Relaxed structures from a DFT study of the Al vacancy at the threading edge (a-type) dislocation in AlN (P63mc)

They can include metastable forms and reference structures, such as a clean host or a free molecule. Learned potentials proposed many of the starting structures, and made any amorphous part.

The defect in the dipole's cell (Al339N340, net moment 1 μB), relaxed in r2SCAN:
679
Lattice="26.4386 0 -0.0002 1.6211 26.9622 -0.0001 0 0 9.9566" pbc="T T T"
Al 16.41 16.611 0.005
N 6.067 8.893 1.841
N 8.919 9.119 1.822
N 22.06 16.312 1.819
N 19.252 16.372 1.844
N 23.214 19.202 1.771
N 18.14 19.261 1.817
N 15.735 0.245 1.9
N 19.002 0.162 1.898
N 22.259 0.182 1.898
N 25.556 0.304 1.896
N 12.417 0.419 1.898
N 2.436 0.467 1.895
N 5.765 0.632 1.9
N 9.076 0.664 1.905
N 20.633 2.817 1.894
N 17.415 2.85 1.896
N 23.861 2.865 1.894
N 0.689 2.987 1.894
N 14.167 2.964 1.9
N 3.997 3.159 1.897
N 10.847 3.167 1.892
N 7.377 3.371 1.909
N 19.072 5.497 1.89
N 22.224 5.496 1.889
N 15.929 5.58 1.892
N 25.392 5.576 1.89
N 2.147 5.729 1.894
N 12.781 5.738 1.884
N 5.374 5.959 1.901
N 8.534 6.452 1.888
N 17.608 8.239 1.884
N 20.651 8.181 1.882
N 23.701 8.227 1.881
N 14.598 8.386 1.885
N 26.722 8.369 1.88
N 3.241 8.579 1.874
N 11.644 8.567 1.879
N 19.161 10.909 1.876
N 22.144 10.898 1.873
N 25.106 11.034 1.873
N 16.208 11.061 1.879
N 1.596 11.248 1.875
N 13.283 11.268 1.881
N 4.491 11.498 1.865
N 10.439 11.602 1.862
N 7.417 11.691 1.852
N 20.65 13.575 1.87
N 17.736 13.723 1.87
N 23.574 13.685 1.86
N 26.483 13.92 1.873
N 14.829 13.96 1.882
N 2.964 14.143 1.872
N 11.93 14.209 1.875
N 5.918 14.313 1.868
N 8.938 14.33 1.869
N 16.388 16.634 1.89
N 24.919 16.578 1.874
N 1.411 16.794 1.873
N 13.461 16.852 1.88
N 4.392 16.952 1.874
N 7.426 17.015 1.875
N 10.464 16.982 1.877
N 26.16 19.421 1.858
N 15.139 19.482 1.868
N 2.766 19.568 1.875
N 12.078 19.616 1.881
N 5.866 19.662 1.88
N 8.978 19.68 1.882
N 20.576 21.725 1.879
N 24.037 21.888 1.913
N 17.164 21.965 1.91
N 27.379 22.103 1.89
N 4.194 22.247 1.889
N 13.854 22.187 1.895
N 7.417 22.324 1.89
N 10.625 22.303 1.892
N 18.961 24.486 1.906
N 22.256 24.451 1.904
N 25.588 24.589 1.898
N 15.625 24.68 1.9
N 2.474 24.764 1.893
N 5.772 24.911 1.894
N 12.306 24.889 1.898
N 9.043 24.973 1.897
Al 24.766 18.38 2.439
Al 15.774 2.049 2.477
Al 19.018 1.966 2.476
Al 22.254 1.985 2.475
Al 25.519 2.098 2.475
Al 12.49 2.2 2.483
Al 2.378 2.26 2.474
Al 5.721 2.445 2.473
Al 9.076 2.496 2.477
Al 17.48 4.648 2.479
Al 20.646 4.613 2.477
Al 23.826 4.66 2.477
Al 0.589 4.779 2.476
Al 14.328 4.758 2.485
Al 3.828 4.952 2.474
Al 7.163 5.205 2.469
Al 19.112 7.29 2.481
Al 22.19 7.289 2.479
Al 16.056 7.377 2.484
Al 25.259 7.37 2.479
Al 1.848 7.519 2.479
Al 13.042 7.531 2.491
Al 4.8 7.725 2.477
Al 10.04 7.814 2.49
Al 7.568 8.062 2.454
Al 17.642 10.028 2.482
Al 20.65 9.965 2.479
Al 23.664 10.014 2.477
Al 14.678 10.185 2.481
Al 26.638 10.165 2.475
Al 3.131 10.377 2.473
Al 11.74 10.398 2.473
Al 6.015 10.65 2.47
Al 8.903 10.805 2.469
Al 19.153 12.682 2.481
Al 22.143 12.67 2.477
Al 25.096 12.82 2.471
Al 16.213 12.853 2.478
Al 1.574 13.046 2.472
Al 13.297 13.077 2.476
Al 4.49 13.277 2.473
Al 7.429 13.436 2.475
Al 10.405 13.359 2.478
Al 20.643 15.329 2.473
Al 17.738 15.498 2.48
Al 23.568 15.451 2.466
Al 26.455 15.716 2.473
Al 14.85 15.762 2.483
Al 2.947 15.932 2.472
Al 11.927 15.989 2.479
Al 5.923 16.084 2.475
Al 8.936 16.102 2.476
Al 22.057 18.02 2.484
Al 16.542 18.438 2.456
Al 1.29 18.587 2.463
Al 13.565 18.642 2.471
Al 4.339 18.736 2.469
Al 7.425 18.797 2.472
Al 10.51 18.765 2.473
Al 22.347 20.798 2.5
Al 18.78 20.955 2.483
Al 25.783 21.182 2.457
Al 2.608 21.348 2.465
Al 15.435 21.253 2.467
Al 5.822 21.448 2.469
Al 12.204 21.401 2.47
Al 9.012 21.466 2.471
Al 20.607 23.572 2.456
Al 23.953 23.682 2.466
Al 17.25 23.763 2.469
Al 27.291 23.885 2.468
Al 4.152 24.035 2.47
Al 13.921 23.98 2.471
Al 7.416 24.118 2.471
Al 10.655 24.098 2.472
Al 18.98 26.306 2.473
Al 22.253 26.27 2.472
Al 25.552 26.386 2.473
Al 15.667 26.478 2.475
Al 2.431 26.553 2.473
Al 5.75 26.71 2.472
Al 12.324 26.695 2.473
Al 9.045 26.782 2.472
Al 11.316 4.817 2.579
Al 19.293 18.077 2.569
N 20.718 19.259 2.78
N 7.519 8.03 4.316
N 6.013 10.633 4.344
N 8.894 10.783 4.324
N 7.431 13.421 4.35
N 20.634 15.287 4.345
N 23.596 15.401 4.344
N 22.127 17.909 4.325
N 24.797 18.36 4.34
N 19.017 1.986 4.385
N 22.256 2.008 4.383
N 15.77 2.073 4.387
N 25.52 2.126 4.382
N 12.476 2.241 4.39
N 2.377 2.288 4.384
N 5.722 2.473 4.392
N 9.079 2.528 4.399
N 20.647 4.624 4.379
N 17.481 4.657 4.38
N 23.824 4.673 4.378
N 0.583 4.793 4.378
N 14.319 4.773 4.382
N 11.184 4.931 4.357
N 3.815 4.964 4.381
N 7.147 5.208 4.39
N 19.112 7.288 4.373
N 22.188 7.288 4.371
N 16.058 7.367 4.374
N 25.253 7.364 4.369
N 1.83 7.504 4.365
N 13.056 7.511 4.37
N 4.764 7.697 4.358
N 10.072 7.727 4.366
N 17.633 10.011 4.369
N 20.649 9.955 4.366
N 23.668 10.001 4.364
N 26.646 10.144 4.364
N 14.666 10.16 4.369
N 3.136 10.354 4.362
N 11.731 10.365 4.371
N 22.149 12.649 4.358
N 19.141 12.657 4.363
N 16.184 12.814 4.366
N 25.116 12.79 4.358
N 1.59 13.023 4.363
N 13.278 13.05 4.371
N 4.501 13.26 4.358
N 10.389 13.337 4.356
N 17.687 15.427 4.357
N 14.827 15.736 4.372
N 26.47 15.693 4.36
N 2.959 15.916 4.363
N 11.91 15.972 4.367
N 5.929 16.074 4.361
N 8.931 16.092 4.363
N 19.136 17.931 4.394
N 16.47 18.421 4.352
N 1.306 18.576 4.365
N 13.534 18.633 4.371
N 4.346 18.734 4.369
N 7.424 18.798 4.37
N 10.5 18.763 4.371
N 18.747 20.966 4.434
N 25.798 21.192 4.388
N 15.426 21.263 4.393
N 2.611 21.363 4.38
N 12.202 21.413 4.384
N 5.824 21.462 4.379
N 9.013 21.479 4.379
N 20.603 23.596 4.385
N 23.963 23.739 4.384
N 17.244 23.8 4.387
N 27.296 23.918 4.382
N 13.915 24.009 4.387
N 4.156 24.063 4.382
N 7.418 24.14 4.383
N 10.653 24.12 4.384
N 18.975 26.333 4.389
N 22.253 26.298 4.388
N 25.557 26.423 4.384
N 15.66 26.512 4.388
N 2.435 26.587 4.384
N 5.754 26.74 4.386
N 12.319 26.726 4.39
N 9.046 26.808 4.388
N 22.464 20.911 4.45
Al 20.642 18.886 4.75
Al 12.756 5.735 4.945
Al 5.348 5.967 4.944
Al 8.494 6.522 4.93
Al 8.9 9.069 4.939
Al 24.931 16.561 4.947
Al 19.002 0.185 4.963
Al 22.264 0.209 4.961
Al 15.731 0.273 4.962
Al 25.56 0.335 4.961
Al 2.437 0.497 4.961
Al 12.413 0.454 4.961
Al 5.764 0.658 4.96
Al 9.071 0.686 4.96
Al 20.635 2.833 4.963
Al 17.417 2.866 4.963
Al 23.863 2.884 4.961
Al 0.687 3.01 4.959
Al 14.167 2.984 4.957
Al 3.991 3.182 4.957
Al 10.845 3.226 4.95
Al 7.369 3.393 4.955
Al 19.074 5.502 4.964
Al 22.223 5.503 4.962
Al 15.931 5.582 4.962
Al 25.387 5.583 4.959
Al 2.134 5.734 4.954
Al 17.605 8.228 4.968
Al 20.651 8.175 4.966
Al 23.702 8.219 4.964
Al 14.595 8.37 4.969
Al 26.721 8.355 4.963
Al 11.63 8.536 4.962
Al 3.233 8.558 4.962
Al 6.059 8.87 4.951
Al 19.154 10.888 4.97
Al 22.148 10.88 4.967
Al 16.189 11.032 4.97
Al 25.12 11.01 4.964
Al 1.607 11.225 4.962
Al 13.267 11.242 4.966
Al 4.501 11.479 4.96
Al 10.414 11.569 4.963
Al 7.421 11.666 4.958
Al 20.647 13.539 4.966
Al 23.598 13.644 4.966
Al 17.701 13.67 4.974
Al 14.807 13.931 4.967
Al 26.5 13.897 4.96
Al 2.979 14.124 4.962
Al 11.907 14.185 4.967
Al 5.928 14.297 4.962
Al 8.93 14.315 4.963
Al 19.196 16.237 5.006
Al 22.084 16.213 4.983
Al 16.367 16.611 4.957
Al 1.422 16.78 4.963
Al 13.441 16.835 4.969
Al 4.4 16.943 4.965
Al 7.425 17.01 4.965
Al 10.454 16.973 4.967
Al 18.02 19.228 5.027
Al 23.254 19.189 5.013
Al 26.172 19.413 4.971
Al 15.096 19.476 4.979
Al 2.772 19.57 4.967
Al 12.062 19.618 4.971
Al 5.867 19.668 4.966
Al 8.974 19.684 4.967
Al 20.589 21.799 5.026
Al 24.073 21.949 4.967
Al 17.14 22.009 4.975
Al 27.383 22.13 4.965
Al 13.846 22.211 4.968
Al 4.196 22.268 4.964
Al 7.416 22.341 4.964
Al 10.622 22.32 4.965
Al 18.953 24.519 4.963
Al 22.267 24.483 4.962
Al 25.595 24.627 4.963
Al 15.619 24.713 4.965
Al 2.476 24.795 4.963
Al 5.773 24.937 4.962
Al 12.3 24.914 4.963
Al 9.041 24.994 4.962
N 20.67 19.062 6.553
N 6.067 8.893 6.819
N 8.918 9.118 6.8
N 4.491 11.498 6.844
N 10.439 11.601 6.841
N 7.417 11.69 6.831
N 20.65 13.568 6.837
N 23.58 13.679 6.848
N 5.919 14.313 6.846
N 8.937 14.329 6.848
N 22.074 16.291 6.839
N 24.931 16.573 6.837
N 19.002 0.167 6.877
N 22.263 0.189 6.875
N 15.731 0.252 6.878
N 25.559 0.307 6.874
N 12.415 0.421 6.876
N 2.437 0.467 6.874
N 5.765 0.633 6.878
N 9.076 0.664 6.883
N 20.633 2.819 6.872
N 17.415 2.852 6.874
N 23.863 2.867 6.872
N 0.69 2.988 6.873
N 14.166 2.966 6.878
N 3.998 3.159 6.876
N 10.846 3.168 6.871
N 7.377 3.372 6.887
N 19.072 5.497 6.868
N 22.224 5.497 6.867
N 15.929 5.581 6.87
N 25.393 5.576 6.868
N 2.147 5.729 6.872
N 12.78 5.738 6.862
N 5.374 5.959 6.879
N 8.534 6.452 6.866
N 17.607 8.238 6.862
N 20.651 8.18 6.86
N 23.702 8.226 6.859
N 14.597 8.384 6.865
N 26.723 8.368 6.858
N 3.242 8.579 6.852
N 11.643 8.567 6.857
N 19.161 10.906 6.854
N 22.144 10.896 6.851
N 25.108 11.031 6.853
N 16.204 11.056 6.86
N 1.597 11.246 6.853
N 13.282 11.266 6.859
N 17.726 13.712 6.859
N 26.486 13.917 6.851
N 14.825 13.955 6.86
N 2.965 14.142 6.85
N 11.928 14.208 6.853
N 19.228 16.32 6.862
N 16.373 16.629 6.853
N 1.417 16.793 6.852
N 13.451 16.851 6.859
N 4.394 16.952 6.853
N 7.425 17.016 6.854
N 10.46 16.982 6.856
N 23.288 19.223 6.881
N 18.012 19.281 6.899
N 26.176 19.412 6.863
N 15.108 19.474 6.875
N 2.772 19.568 6.861
N 12.067 19.616 6.866
N 5.867 19.663 6.861
N 8.975 19.68 6.863
N 20.586 21.818 6.909
N 24.067 21.925 6.869
N 17.145 21.992 6.877
N 27.382 22.104 6.87
N 4.196 22.248 6.868
N 13.85 22.189 6.875
N 7.416 22.325 6.869
N 10.623 22.305 6.871
N 18.954 24.507 6.881
N 22.264 24.471 6.88
N 25.594 24.599 6.875
N 15.621 24.687 6.878
N 2.475 24.765 6.872
N 5.772 24.912 6.873
N 12.305 24.89 6.877
N 9.042 24.974 6.875
Al 19.362 18.122 7.338
Al 21.941 18.077 7.339
Al 7.163 5.205 7.448
Al 7.568 8.062 7.432
Al 6.015 10.65 7.448
Al 8.903 10.805 7.447
Al 23.578 15.454 7.448
Al 26.458 15.714 7.445
Al 22.418 20.907 7.383
Al 18.771 20.987 7.411
Al 25.787 21.18 7.438
Al 2.609 21.348 7.446
Al 15.436 21.25 7.446
Al 5.822 21.449 7.449
Al 27.293 23.886 7.45
Al 4.152 24.036 7.45
Al 19.018 1.97 7.455
Al 22.256 1.989 7.454
Al 15.773 2.053 7.456
Al 25.52 2.1 7.454
Al 12.489 2.202 7.462
Al 2.378 2.26 7.453
Al 5.721 2.445 7.452
Al 9.076 2.497 7.456
Al 17.48 4.649 7.458
Al 20.647 4.614 7.456
Al 23.826 4.661 7.455
Al 0.59 4.78 7.455
Al 14.327 4.759 7.464
Al 3.828 4.952 7.452
Al 19.112 7.29 7.459
Al 22.19 7.289 7.457
Al 16.055 7.377 7.463
Al 25.259 7.37 7.457
Al 1.849 7.519 7.458
Al 13.041 7.53 7.47
Al 4.8 7.724 7.455
Al 10.04 7.814 7.469
Al 17.642 10.026 7.46
Al 20.65 9.964 7.458
Al 23.664 10.013 7.456
Al 14.676 10.183 7.461
Al 26.639 10.164 7.455
Al 3.131 10.376 7.451
Al 11.739 10.397 7.451
Al 19.154 12.679 7.458
Al 22.142 12.668 7.453
Al 16.207 12.847 7.461
Al 25.099 12.818 7.453
Al 1.576 13.045 7.45
Al 13.295 13.075 7.454
Al 4.49 13.276 7.451
Al 7.428 13.436 7.453
Al 10.404 13.358 7.456
Al 20.643 15.314 7.461
Al 17.72 15.492 7.465
Al 14.844 15.759 7.453
Al 2.95 15.931 7.451
Al 11.922 15.987 7.457
Al 5.923 16.083 7.453
Al 8.935 16.101 7.455
Al 16.513 18.414 7.482
Al 24.779 18.352 7.464
Al 1.297 18.582 7.453
Al 13.549 18.637 7.46
Al 4.342 18.734 7.452
Al 7.424 18.797 7.453
Al 10.504 18.764 7.456
Al 12.203 21.402 7.451
Al 9.012 21.467 7.451
Al 20.605 23.621 7.461
Al 23.963 23.706 7.452
Al 17.247 23.777 7.454
Al 13.921 23.981 7.452
Al 7.416 24.118 7.451
Al 10.655 24.098 7.452
Al 18.975 26.318 7.453
Al 22.257 26.282 7.452
Al 25.556 26.393 7.453
Al 15.665 26.483 7.455
Al 2.432 26.554 7.452
Al 5.75 26.71 7.451
Al 12.323 26.696 7.452
Al 9.045 26.782 7.451
Al 11.315 4.818 7.558
N 21.471 18.014 9.25
N 11.184 4.931 9.336
N 22.188 7.288 9.349
N 25.253 7.365 9.347
N 1.829 7.506 9.344
N 13.057 7.514 9.349
N 4.763 7.698 9.337
N 10.073 7.728 9.344
N 7.519 8.031 9.294
N 17.634 10.012 9.347
N 20.649 9.955 9.345
N 23.669 10.002 9.342
N 14.672 10.168 9.349
N 26.642 10.151 9.343
N 3.134 10.357 9.341
N 11.734 10.368 9.35
N 6.013 10.634 9.322
N 8.895 10.784 9.302
N 22.148 12.646 9.335
N 19.144 12.656 9.34
N 16.204 12.839 9.348
N 25.1 12.81 9.339
N 1.581 13.029 9.342
N 13.287 13.056 9.35
N 4.497 13.262 9.336
N 10.393 13.34 9.334
N 7.431 13.422 9.328
N 20.638 15.246 9.324
N 17.753 15.494 9.346
N 23.541 15.455 9.326
N 26.433 15.706 9.34
N 2.943 15.92 9.343
N 11.928 15.975 9.346
N 5.924 16.076 9.34
N 8.936 16.094 9.342
N 19.823 18.045 9.253
N 24.561 18.337 9.342
N 18.8 21.022 9.349
N 22.408 20.972 9.334
N 19.017 1.987 9.364
N 22.257 2.008 9.362
N 15.77 2.073 9.366
N 25.52 2.124 9.361
N 12.476 2.24 9.368
N 2.377 2.287 9.363
N 5.722 2.472 9.371
N 9.08 2.527 9.378
N 20.647 4.624 9.357
N 17.481 4.658 9.359
N 23.824 4.673 9.356
N 0.583 4.793 9.357
N 14.319 4.774 9.361
N 3.814 4.964 9.359
N 7.147 5.208 9.369
N 19.112 7.288 9.351
N 16.058 7.368 9.352
N 14.866 15.748 9.35
N 16.726 18.398 9.37
N 1.226 18.573 9.351
N 13.62 18.628 9.359
N 4.322 18.733 9.35
N 7.425 18.798 9.35
N 10.526 18.762 9.353
N 25.765 21.186 9.361
N 15.461 21.255 9.366
N 2.598 21.357 9.358
N 12.216 21.407 9.361
N 5.821 21.459 9.357
N 9.017 21.476 9.358
N 20.605 23.615 9.384
N 23.96 23.731 9.371
N 17.249 23.794 9.373
N 27.291 23.909 9.362
N 13.922 24 9.367
N 4.154 24.058 9.361
N 7.419 24.137 9.362
N 10.656 24.115 9.363
N 18.973 26.334 9.37
N 22.255 26.3 9.368
N 25.557 26.419 9.364
N 15.66 26.51 9.368
N 2.433 26.583 9.363
N 5.754 26.738 9.365
N 12.32 26.723 9.369
N 9.046 26.805 9.367
Al 19.003 0.184 9.941
Al 22.265 0.208 9.941
Al 15.731 0.272 9.941
Al 25.559 0.333 9.94
Al 2.436 0.495 9.94
Al 12.414 0.452 9.94
Al 5.764 0.656 9.938
Al 9.072 0.684 9.938
Al 20.635 2.833 9.941
Al 17.417 2.866 9.941
Al 23.863 2.884 9.94
Al 0.687 3.009 9.938
Al 14.167 2.984 9.936
Al 3.991 3.182 9.936
Al 10.846 3.226 9.929
Al 7.369 3.393 9.934
Al 19.074 5.502 9.942
Al 22.224 5.503 9.941
Al 15.931 5.583 9.94
Al 25.388 5.583 9.937
Al 2.134 5.735 9.932
Al 12.757 5.736 9.924
Al 5.347 5.967 9.922
Al 8.494 6.522 9.908
Al 17.605 8.23 9.946
Al 20.651 8.175 9.945
Al 23.702 8.22 9.943
Al 14.598 8.374 9.947
Al 26.719 8.359 9.941
Al 11.63 8.538 9.94
Al 3.232 8.559 9.941
Al 6.058 8.87 9.929
Al 8.9 9.069 9.917
Al 19.153 10.889 9.948
Al 22.149 10.879 9.945
Al 16.197 11.045 9.947
Al 25.114 11.021 9.941
Al 1.605 11.229 9.941
Al 13.269 11.245 9.945
Al 4.5 11.48 9.939
Al 10.415 11.57 9.941
Al 7.421 11.667 9.936
Al 17.729 13.703 9.946
Al 23.575 13.672 9.938
Al 14.816 13.939 9.947
Al 26.491 13.904 9.94
Al 2.974 14.126 9.941
Al 11.912 14.186 9.947
Al 5.926 14.298 9.941
Al 8.932 14.316 9.942
Al 19.293 16.317 9.931
Al 22.009 16.282 9.915
Al 24.888 16.564 9.946
Al 1.398 16.779 9.943
Al 4.391 16.942 9.944
Al 7.426 17.009 9.944
Al 10.465 16.972 9.947
Al 22.888 19.217 9.892
Al 18.41 19.255 9.917
Al 26.04 19.398 9.935
Al 15.233 19.46 9.943
Al 2.73 19.564 9.942
Al 12.107 19.611 9.946
Al 5.858 19.665 9.943
Al 8.985 19.681 9.944
Al 20.607 21.749 9.901
Al 17.177 21.986 9.945
Al 27.364 22.114 9.941
Al 13.866 22.195 9.943
Al 4.189 22.261 9.941
Al 7.417 22.336 9.942
Al 10.629 22.314 9.943
Al 18.959 24.515 9.944
Al 22.264 24.482 9.943
Al 25.59 24.619 9.943
Al 15.624 24.706 9.943
Al 2.472 24.789 9.941
Al 5.772 24.934 9.94
Al 12.304 24.908 9.941
Al 9.043 24.991 9.94
Al 20.648 13.526 9.954
Al 13.466 16.832 9.951
Al 24.034 21.923 9.954
